Relaxed structures from a DFT study of one Pt atom on free-standing pristine monolayer h-BN

They can include metastable forms and reference structures, such as a clean host or a free molecule. Learned potentials proposed many of the starting structures, and made any amorphous part.

A slab (B36N36Pt), relaxed in r2SCAN+rVV10:
73
Lattice="14.9964 0 0 -7.4982 12.9873 0 0 0 14" pbc="T T F"
N 3.753 0.72 5.926
N 6.248 0.721 5.913
N 8.744 0.72 5.936
B 5 1.443 5.917
B 7.496 1.443 5.923
N 4.999 2.886 5.919
N 7.497 2.886 5.925
B 3.75 3.608 5.927
B 6.248 3.607 5.919
B 8.746 3.608 5.937
N 6.248 5.05 5.919
N -1.25 5.053 5.935
N 1.251 5.054 5.924
N 3.749 5.051 5.917
N 8.747 5.051 5.926
N 11.245 5.054 5.933
B -2.5 5.773 5.925
B 0 5.773 5.921
B 2.5 5.773 5.915
B 4.999 5.771 5.917
B 7.498 5.771 5.922
B 9.996 5.773 5.923
N -2.5 7.216 5.909
N 0 7.215 5.906
N 2.499 7.215 5.91
N 4.998 7.214 5.922
N 7.498 7.214 5.925
N 9.998 7.215 5.915
B -3.749 7.936 5.91
B -1.25 7.937 5.904
B 1.249 7.936 5.907
B 3.748 7.934 5.92
B 6.248 7.935 5.935
B 8.748 7.934 5.923
N -3.749 9.379 5.909
N -1.25 9.379 5.901
N 1.249 9.379 5.91
N 3.746 9.376 5.933
N 8.75 9.376 5.932
B -4.998 10.099 5.925
B -2.499 10.1 5.905
B -0.001 10.1 5.907
B 2.498 10.099 5.929
N -4.997 11.542 5.936
N -2.499 11.543 5.908
N -0.001 11.543 5.912
N 2.497 11.542 5.943
B -3.748 12.265 5.922
B -1.25 12.265 5.91
B 1.247 12.265 5.93
N 1.261 0.719 6.001
N 11.235 0.719 6.011
B 2.506 1.443 5.958
B 9.99 1.443 5.97
N 0.004 2.897 6
N 2.501 2.887 5.951
N 9.995 2.887 5.964
N 12.492 2.897 6.007
B -1.25 3.612 5.984
B 1.253 3.613 5.957
B 11.243 3.613 5.967
N 6.248 9.376 5.962
B 4.995 10.094 5.967
B 7.501 10.094 5.966
N 4.991 11.534 6.01
N 7.506 11.534 6.007
B -6.244 12.262 5.984
B 3.744 12.263 5.992
N 13.747 0.721 6.098
B 0.032 1.461 6.115
B 12.465 1.461 6.123
B 6.248 12.228 6.121
Pt 13.747 0.724 8.099

A slab (B36N36Pt), relaxed in r2SCAN+rVV10:
73
Lattice="14.9964 0 0 -7.4982 12.9873 0 0 0 14" pbc="T T F"
N 6.248 0.742 5.925
N 8.746 0.742 5.925
B 4.999 1.464 5.935
B 7.497 1.463 5.921
B 9.995 1.464 5.935
N -0.001 2.909 5.937
N 2.5 2.909 5.929
N 4.998 2.906 5.923
N 7.497 2.906 5.92
N 9.996 2.906 5.923
N 12.494 2.909 5.93
B -1.252 3.629 5.922
B 1.249 3.629 5.922
B 3.749 3.629 5.918
B 6.248 3.627 5.919
B 8.746 3.627 5.919
B 11.245 3.629 5.919
N -1.251 5.071 5.902
N 1.248 5.071 5.902
N 3.748 5.071 5.908
N 6.247 5.07 5.922
N 8.747 5.07 5.922
N 11.246 5.071 5.909
B -2.501 5.792 5.903
B -0.001 5.792 5.898
B 2.498 5.792 5.903
B 4.997 5.79 5.918
B 7.497 5.79 5.933
B 9.997 5.79 5.918
N -2.5 7.235 5.904
N -0.001 7.235 5.894
N 2.497 7.235 5.903
N 4.995 7.232 5.93
N 9.999 7.232 5.93
B -3.749 7.955 5.924
B -1.251 7.956 5.9
B 1.248 7.956 5.9
B 3.747 7.955 5.924
N -3.748 9.398 5.939
N -1.25 9.399 5.906
N 1.248 9.399 5.906
N 3.746 9.398 5.939
B -2.499 10.121 5.925
B -0.001 10.121 5.907
B 2.496 10.121 5.925
N -2.497 11.564 5.933
N -0.001 11.564 5.913
N 2.494 11.564 5.933
B -1.249 12.286 5.922
B 1.247 12.286 5.922
N 3.75 0.743 5.963
N 11.244 0.743 5.963
N 1.253 0.753 6.012
N 13.741 0.753 6.012
B -0.001 1.468 5.99
B 2.502 1.469 5.967
B 12.492 1.469 5.967
N 7.497 7.232 5.96
B 6.244 7.95 5.966
B 8.75 7.95 5.966
N 6.24 9.39 6.011
N 8.754 9.39 6.011
B -4.996 10.119 5.991
B 4.993 10.119 5.991
N -4.988 11.562 6.013
N 4.985 11.562 6.013
B -3.744 12.286 5.969
B 3.741 12.286 5.969
B 7.497 10.084 6.124
N 7.497 11.564 6.106
B -6.218 12.304 6.127
B 6.215 12.304 6.127
Pt 7.497 11.567 8.106

A slab (B36N36Pt), relaxed in r2SCAN+rVV10:
73
Lattice="14.9964 0 0 -7.4982 12.9873 0 0 0 14" pbc="T T F"
N 6.24 0.717 5.926
N 8.737 0.716 5.904
N 11.231 0.715 5.891
N 13.718 0.706 5.894
B 4.994 1.44 5.928
B 7.489 1.439 5.911
B 9.985 1.438 5.906
B 12.481 1.433 5.917
N 2.499 2.886 5.886
N 4.993 2.882 5.894
N 7.49 2.882 5.906
N 9.988 2.881 5.926
B 3.746 3.606 5.885
B 6.242 3.604 5.899
B 8.739 3.603 5.922
N 3.742 5.049 5.894
N 6.241 5.047 5.899
N 8.739 5.046 5.936
B 2.494 5.77 5.929
B 4.992 5.769 5.899
B 7.49 5.768 5.923
N 2.49 7.212 5.926
N 4.99 7.211 5.907
N 7.489 7.211 5.936
B 1.24 7.932 5.948
B 3.74 7.932 5.911
B 6.24 7.932 5.922
N 1.239 9.374 5.934
N 3.738 9.374 5.905
N 6.239 9.375 5.926
B -0.01 10.096 5.949
B 2.489 10.096 5.91
B 4.987 10.094 5.906
N -0.011 11.539 5.934
N 2.487 11.538 5.896
N 4.985 11.535 5.891
B -1.259 12.261 5.948
B 1.239 12.26 5.91
B 3.736 12.259 5.888
B 6.231 12.258 5.917
N 1.25 0.713 6.045
N 3.744 0.717 5.97
B 2.505 1.447 5.986
N -0.008 2.892 6.045
N 12.486 2.881 5.973
B -1.271 3.611 6.027
B 1.255 3.612 5.987
B 11.236 3.602 5.961
N -1.26 5.049 6.017
N 1.243 5.05 5.971
N 11.237 5.046 5.982
B -2.511 5.77 6
B -0.008 5.769 5.996
B 9.988 5.768 5.966
N -2.51 7.211 5.996
N -0.01 7.211 5.98
N 9.988 7.21 5.977
B -3.759 7.932 5.991
B -1.26 7.932 5.987
B 8.738 7.932 5.966
N -3.758 9.374 5.996
N -1.26 9.375 5.976
N 8.738 9.375 5.982
B -5.008 10.093 6
B -2.509 10.096 5.986
B 7.487 10.095 5.961
N -5.006 11.537 6.017
N -2.509 11.54 5.98
N 7.487 11.539 5.973
B -6.257 12.246 6.027
B -3.756 12.261 5.996
B -0.037 1.422 6.083
Pt 0.608 1.796 8.115

A slab (B36N36Pt), relaxed in r2SCAN+rVV10:
73
Lattice="14.9964 0 0 -7.4982 12.9873 0 0 0 14" pbc="T T F"
N 6.243 0.726 5.932
N 8.738 0.726 5.912
N 11.234 0.726 5.93
B 7.49 1.448 5.921
B 9.986 1.448 5.921
N 7.489 2.891 5.925
N 9.987 2.891 5.924
B 6.24 3.613 5.936
B 8.738 3.613 5.922
B 11.236 3.613 5.935
N -1.261 5.059 5.93
N 1.24 5.058 5.938
N 3.741 5.059 5.931
N 6.239 5.056 5.925
N 8.738 5.056 5.922
N 11.237 5.056 5.924
B -2.51 5.779 5.921
B -0.01 5.779 5.924
B 2.49 5.779 5.924
B 4.99 5.778 5.921
B 7.489 5.777 5.922
B 9.988 5.777 5.922
N -2.509 7.22 5.912
N -0.01 7.221 5.906
N 2.49 7.221 5.906
N 4.989 7.22 5.912
N 7.488 7.219 5.925
N 9.988 7.219 5.925
B -3.758 7.94 5.921
B -1.259 7.942 5.907
B 1.24 7.942 5.902
B 3.739 7.942 5.907
B 6.238 7.94 5.921
B 8.738 7.94 5.936
N -3.757 9.381 5.932
N -1.259 9.384 5.907
N 1.24 9.385 5.898
N 3.738 9.384 5.906
N 6.236 9.381 5.931
B -2.508 10.105 5.926
B -0.009 10.106 5.903
B 2.489 10.106 5.902
B 4.988 10.105 5.924
N -2.507 11.548 5.94
N -0.009 11.549 5.907
N 2.489 11.549 5.906
N 4.987 11.548 5.938
B -1.258 12.27 5.926
B 1.24 12.271 5.907
B 3.737 12.27 5.924
N 3.751 0.725 6.01
N 13.725 0.725 6.008
B 4.996 1.448 5.967
B 12.48 1.448 5.965
N -0.014 2.903 6.008
N 2.494 2.902 6.009
N 4.991 2.892 5.962
N 12.485 2.892 5.96
B -1.263 3.618 5.965
B 1.24 3.618 5.988
B 3.743 3.618 5.966
N 8.738 9.382 5.962
B -5.006 10.1 5.967
B 7.485 10.1 5.966
N -5.001 11.54 6.01
N 7.481 11.54 6.009
B -3.754 12.268 5.99
B 6.234 12.268 5.988
N 1.24 0.727 6.102
B -0.042 1.467 6.123
B 2.522 1.467 6.123
B -6.258 12.234 6.123
Pt 1.236 0.729 8.102

A slab (B36N36Pt), relaxed in r2SCAN+rVV10:
73
Lattice="14.9964 0 0 -7.4982 12.9873 0 0 0 14" pbc="T T F"
N 1.246 0.963 5.68
N 13.747 0.964 5.681
B -0.001 1.736 5.659
N -0.001 3.117 6.042
B 2.429 1.486 6.305
B 12.564 1.486 6.307
N 2.496 2.945 6.442
N 12.498 2.945 6.445
B -1.262 3.716 6.37
B 1.26 3.716 6.368
B 3.733 3.62 6.713
B 11.261 3.619 6.716
N -1.259 5.121 6.696
N 1.256 5.121 6.695
N 3.641 0.695 6.789
N 11.352 0.694 6.79
B 4.934 1.417 6.815
B 10.06 1.417 6.816
N 4.974 2.869 6.782
N 10.02 2.868 6.784
B -0.001 5.823 6.791
N 6.219 0.716 6.913
N 8.775 0.716 6.913
B 7.497 1.426 6.89
N 7.497 2.867 6.88
B 6.234 3.579 6.895
B 8.759 3.579 6.896
N 3.746 5.059 6.893
N 11.248 5.059 6.896
B -2.504 5.797 6.902
B 2.501 5.797 6.901
Pt 7.496 12.863 6.894
N 6.243 5.024 7.038
N 8.751 5.023 7.039
N -0.002 7.251 7.009
B -1.265 12.27 7.028
B 1.262 12.27 7.028
B 4.992 5.749 7.075
B 10.001 5.749 7.076
N -2.501 7.227 7.1
N 2.498 7.227 7.099
B -1.253 7.957 7.103
B 1.25 7.957 7.103
B -0.002 10.12 7.14
N -0.002 11.557 7.061
B 7.497 5.731 7.155
N -1.255 9.4 7.183
N 1.252 9.4 7.183
N -2.524 11.559 7.178
N 2.521 11.559 7.179
B -3.782 12.289 7.223
B 3.779 12.289 7.225
N 4.99 7.183 7.289
N 10.003 7.183 7.289
B -3.744 7.915 7.273
B 3.741 7.915 7.273
B -2.504 10.114 7.273
B 2.5 10.113 7.275
N 7.497 7.168 7.392
N -3.736 9.354 7.418
N 3.733 9.354 7.419
B 6.235 7.871 7.482
B 8.759 7.871 7.481
B -4.952 10.035 7.702
B 4.949 10.035 7.703
N 6.221 9.302 7.759
N 8.773 9.302 7.758
N -4.903 11.497 7.824
N 4.9 11.496 7.826
B 7.497 9.932 7.921
B -6.183 11.995 7.979
B 6.179 11.995 7.979
N 7.497 11.352 8.341

A slab (B36N36Pt), relaxed in r2SCAN+rVV10:
73
Lattice="14.9964 0 0 -7.4982 12.9873 0 0 0 14" pbc="T T F"
N 7.897 10.548 5.656
Pt -7.299 12.69 5.713
B -6.03 11.319 6.115
N 1.081 1.161 6.78
B 7.6 9.733 6.784
N -4.884 11.291 6.911
B 6.144 12.514 7.041
N 3.652 0.705 7.21
B 2.396 1.532 7.196
N 6.276 9.316 7.248
B -3.78 12.221 7.209
B 5.061 10.108 7.314
N 5.053 11.598 7.273
B -0.054 1.674 7.441
N 13.686 0.882 7.49
B 4.919 1.424 7.485
N 8.795 9.242 7.499
B -4.939 9.94 7.472
N 6.195 0.719 7.578
B 6.25 7.916 7.642
N 3.794 9.415 7.568
N -2.533 11.536 7.562
N 2.519 11.568 7.622
B -1.279 12.264 7.616
B 3.77 12.297 7.56
B 7.451 1.438 7.735
N 2.463 2.914 7.708
N 4.951 2.868 7.657
B 3.765 7.966 7.736
B 2.529 10.123 7.658
N -0.011 11.556 7.706
B 1.246 12.277 7.694
N 8.719 0.729 7.761
N 11.232 0.745 7.773
B 12.446 1.522 7.842
B 3.715 3.614 7.765
B 6.204 3.586 7.808
N 4.996 7.219 7.772
N 1.271 9.409 7.82
B -2.502 10.102 7.817
B 0.008 10.118 7.826
B 9.967 1.451 7.881
N 7.462 2.875 7.854
N 6.22 5.03 7.893
N 3.733 5.06 7.889
B 4.983 5.773 7.859
N 7.484 7.184 7.867
N 2.513 7.254 7.902
B 8.753 7.876 7.902
N -3.731 9.343 7.931
N -0.03 2.975 8.021
B 8.71 3.595 8.031
B 1.242 3.659 7.951
B 7.47 5.749 7.98
B 2.502 5.807 7.968
B 1.261 7.969 7.955
N -1.246 9.401 7.96
N 9.968 2.883 8.071
N 8.719 5.035 8.128
N 1.252 5.095 8.096
N 0.01 7.254 8.141
B -1.248 7.964 8.146
N 12.467 2.922 8.155
B 11.212 3.621 8.211
B -1.274 3.658 8.206
B 0.002 5.81 8.208
B 9.971 5.76 8.248
N 9.989 7.197 8.206
B -3.751 7.922 8.175
N -1.257 5.09 8.328
N 11.226 5.057 8.335
B -2.513 5.791 8.344
N -2.496 7.232 8.291
